Relaxed structures from a DFT study of MoN(CO)2 adsorbed on Mo(110)

They can include metastable forms and reference structures, such as a clean host or a free molecule. Learned potentials proposed many of the starting structures, and made any amorphous part.

A slab (C2Mo65NO2), relaxed in rev-vdW-DF2 with the first 32 atoms held:
70
Lattice="10.9074 0 0 -3.6358 10.2836 0 0 0 22.5" pbc="T T F"
Mo 0 0 6
Mo 2.727 0 6
Mo 5.454 0 6
Mo 8.181 0 6
Mo -0.909 2.571 6
Mo 1.818 2.571 6
Mo 4.545 2.571 6
Mo 7.272 2.571 6
Mo -1.818 5.142 6
Mo 0.909 5.142 6
Mo 3.636 5.142 6
Mo 6.363 5.142 6
Mo -2.727 7.713 6
Mo 0 7.713 6
Mo 2.727 7.713 6
Mo 5.454 7.713 6
Mo 0.909 1.285 8.226
Mo 3.636 1.285 8.226
Mo 6.363 1.285 8.226
Mo 9.089 1.285 8.226
Mo 0 3.856 8.226
Mo 2.727 3.856 8.226
Mo 5.454 3.856 8.226
Mo 8.181 3.856 8.226
Mo -0.909 6.427 8.226
Mo 1.818 6.427 8.226
Mo 4.545 6.427 8.226
Mo 7.272 6.427 8.226
Mo -1.818 8.998 8.226
Mo 0.909 8.998 8.226
Mo 3.636 8.998 8.226
Mo 6.363 8.998 8.226
Mo 0.036 0.031 10.441
Mo 1.839 2.598 10.445
Mo 6.341 5.109 10.439
Mo 5.413 7.671 10.42
Mo 2.725 0.02 10.464
Mo 8.157 0.019 10.454
Mo -0.897 2.57 10.473
Mo 4.552 2.561 10.469
Mo 7.285 2.557 10.462
Mo 0.914 5.147 10.461
Mo 3.635 5.117 10.455
Mo 9.087 5.143 10.466
Mo -2.73 7.733 10.471
Mo -0.025 7.731 10.499
Mo 2.715 7.7 10.478
Mo 1.815 10.28 10.467
Mo 6.22 9.019 12.486
Mo 0.954 1.308 12.627
Mo 3.595 1.267 12.602
Mo 6.408 1.266 12.611
Mo 8.226 3.814 12.611
Mo 0.015 3.911 12.595
Mo 2.759 3.89 12.588
Mo 5.483 3.886 12.59
Mo 7.315 6.349 12.6
Mo 1.835 6.46 12.612
Mo 0.869 8.996 12.614
Mo 9.08 1.353 12.712
Mo -0.84 6.378 12.698
Mo 4.609 6.467 12.718
Mo 3.577 9.024 12.713
Mo -1.861 8.978 12.855
N -2.221 7.227 13.929
C -3.46 9.938 14.068
C 4.848 8.153 14.189
O -0.245 0.909 14.361
Mo 6.986 8.06 14.661
O 5.123 8.249 15.477

A slab (C2Mo65NO2), relaxed in rev-vdW-DF2 with the first 32 atoms held:
70
Lattice="10.9074 0 0 -3.6358 10.2836 0 0 0 22.5" pbc="T T F"
Mo 0 0 6
Mo 2.727 0 6
Mo 5.454 0 6
Mo 8.181 0 6
Mo -0.909 2.571 6
Mo 1.818 2.571 6
Mo 4.545 2.571 6
Mo 7.272 2.571 6
Mo -1.818 5.142 6
Mo 0.909 5.142 6
Mo 3.636 5.142 6
Mo 6.363 5.142 6
Mo -2.727 7.713 6
Mo 0 7.713 6
Mo 2.727 7.713 6
Mo 5.454 7.713 6
Mo 0.909 1.285 8.226
Mo 3.636 1.285 8.226
Mo 6.363 1.285 8.226
Mo 9.089 1.285 8.226
Mo 0 3.856 8.226
Mo 2.727 3.856 8.226
Mo 5.454 3.856 8.226
Mo 8.181 3.856 8.226
Mo -0.909 6.427 8.226
Mo 1.818 6.427 8.226
Mo 4.545 6.427 8.226
Mo 7.272 6.427 8.226
Mo -1.818 8.998 8.226
Mo 0.909 8.998 8.226
Mo 3.636 8.998 8.226
Mo 6.363 8.998 8.226
Mo 2.725 0.023 10.448
Mo 7.25 2.534 10.438
Mo 9.968 2.524 10.444
Mo 0.928 5.141 10.449
Mo 6.335 5.132 10.415
Mo 2.756 7.739 10.435
Mo 0.031 7.751 10.424
Mo 5.458 0.012 10.467
Mo 1.814 2.572 10.476
Mo 4.509 2.584 10.467
Mo 9.09 5.127 10.462
Mo 3.62 5.152 10.485
Mo -2.705 7.714 10.492
Mo 5.481 7.7 10.483
Mo 4.558 10.259 10.465
Mo 7.273 10.266 10.495
Mo 0.994 1.185 12.612
Mo 3.588 1.308 12.621
Mo 6.34 1.305 12.551
Mo 0.004 3.685 12.636
Mo 5.391 3.908 12.616
Mo 7.999 3.901 12.589
Mo -0.788 6.47 12.593
Mo 1.832 6.475 12.649
Mo 4.609 6.461 12.592
Mo 0.933 8.982 12.565
Mo 3.689 9.025 12.6
Mo 9.13 1.355 12.742
Mo 2.754 3.869 12.739
Mo 7.305 6.413 12.724
Mo 6.332 9.075 12.655
Mo -1.788 8.876 12.752
N 9.354 3.083 13.891
C 0.471 5.271 13.993
C -2.263 7.16 14.209
O 1.763 5.265 14.408
Mo -1.526 5.062 14.555
O -2.041 6.863 15.469

A slab (C2Mo65NO2), relaxed in rev-vdW-DF2 with the first 32 atoms held:
70
Lattice="10.9074 0 0 -3.6358 10.2836 0 0 0 22.5" pbc="T T F"
Mo 0 0 6
Mo 2.727 0 6
Mo 5.454 0 6
Mo 8.181 0 6
Mo -0.909 2.571 6
Mo 1.818 2.571 6
Mo 4.545 2.571 6
Mo 7.272 2.571 6
Mo -1.818 5.142 6
Mo 0.909 5.142 6
Mo 3.636 5.142 6
Mo 6.363 5.142 6
Mo -2.727 7.713 6
Mo 0 7.713 6
Mo 2.727 7.713 6
Mo 5.454 7.713 6
Mo 0.909 1.285 8.226
Mo 3.636 1.285 8.226
Mo 6.363 1.285 8.226
Mo 9.089 1.285 8.226
Mo 0 3.856 8.226
Mo 2.727 3.856 8.226
Mo 5.454 3.856 8.226
Mo 8.181 3.856 8.226
Mo -0.909 6.427 8.226
Mo 1.818 6.427 8.226
Mo 4.545 6.427 8.226
Mo 7.272 6.427 8.226
Mo -1.818 8.998 8.226
Mo 0.909 8.998 8.226
Mo 3.636 8.998 8.226
Mo 6.363 8.998 8.226
Mo 0.021 0.045 10.431
Mo 1.849 2.602 10.414
Mo 4.551 2.566 10.45
Mo 3.615 5.124 10.432
Mo 2.725 7.688 10.444
Mo 2.735 0.009 10.46
Mo -0.888 2.589 10.461
Mo 7.291 2.555 10.483
Mo 0.893 5.149 10.469
Mo 6.35 5.148 10.476
Mo 9.068 5.153 10.464
Mo -2.721 7.708 10.466
Mo -0.007 7.714 10.464
Mo 5.433 7.689 10.453
Mo 1.841 10.264 10.489
Mo 4.562 10.274 10.509
Mo 0.925 1.281 12.632
Mo 3.604 1.269 12.608
Mo -0.035 3.848 12.578
Mo 2.717 3.829 12.566
Mo 5.446 3.808 12.586
Mo 8.143 3.874 12.609
Mo -0.979 6.442 12.618
Mo 1.841 6.425 12.585
Mo 4.484 6.395 12.631
Mo -1.766 8.956 12.636
Mo 0.921 8.98 12.597
Mo 6.513 9.014 12.573
Mo 6.281 1.322 12.681
Mo 9.079 1.336 12.741
Mo 7.267 6.374 12.741
Mo 3.613 8.951 12.766
N 7.486 0.402 13.99
C 5.3 7.982 14.053
C 10.737 0.447 14.194
O 5.684 6.711 14.368
Mo 5.349 9.835 14.828
O 10.677 0.398 15.524

A slab (C2Mo65NO2), relaxed in rev-vdW-DF2 with the first 32 atoms held:
70
Lattice="10.9074 0 0 -3.6358 10.2836 0 0 0 22.5" pbc="T T F"
Mo 0 0 6
Mo 2.727 0 6
Mo 5.454 0 6
Mo 8.181 0 6
Mo -0.909 2.571 6
Mo 1.818 2.571 6
Mo 4.545 2.571 6
Mo 7.272 2.571 6
Mo -1.818 5.142 6
Mo 0.909 5.142 6
Mo 3.636 5.142 6
Mo 6.363 5.142 6
Mo -2.727 7.713 6
Mo 0 7.713 6
Mo 2.727 7.713 6
Mo 5.454 7.713 6
Mo 0.909 1.285 8.226
Mo 3.636 1.285 8.226
Mo 6.363 1.285 8.226
Mo 9.089 1.285 8.226
Mo 0 3.856 8.226
Mo 2.727 3.856 8.226
Mo 5.454 3.856 8.226
Mo 8.181 3.856 8.226
Mo -0.909 6.427 8.226
Mo 1.818 6.427 8.226
Mo 4.545 6.427 8.226
Mo 7.272 6.427 8.226
Mo -1.818 8.998 8.226
Mo 0.909 8.998 8.226
Mo 3.636 8.998 8.226
Mo 6.363 8.998 8.226
Mo 0.004 0.024 10.434
Mo 4.536 2.532 10.438
Mo 3.603 5.138 10.421
Mo 6.36 5.124 10.447
Mo -2.699 7.736 10.445
Mo 0.021 7.72 10.442
Mo 2.736 0 10.474
Mo 7.257 2.541 10.473
Mo 1.806 2.573 10.45
Mo 9.99 2.574 10.477
Mo -1.816 5.138 10.463
Mo 0.889 5.161 10.475
Mo 2.741 7.708 10.478
Mo 5.459 7.719 10.479
Mo 1.835 10.261 10.469
Mo 4.545 10.276 10.499
Mo 0.89 1.25 12.624
Mo 9.181 1.208 12.605
Mo 3.628 1.294 12.553
Mo 0.07 3.797 12.601
Mo 2.696 3.875 12.601
Mo 5.303 3.912 12.579
Mo 1.83 6.444 12.604
Mo 7.299 6.431 12.557
Mo -1.812 8.967 12.554
Mo 0.979 9.021 12.609
Mo 4.507 6.432 12.674
Mo 3.605 9.073 12.661
Mo 6.431 1.406 12.765
Mo 8.272 3.792 12.77
Mo -0.911 6.408 12.764
Mo 6.359 8.882 12.75
N 6.657 3.118 13.906
C 8.569 5.438 14.17
C 5.918 7.334 14.173
Mo 6.549 5.123 14.551
O -1.367 6.046 14.789
O 5.985 6.925 15.414
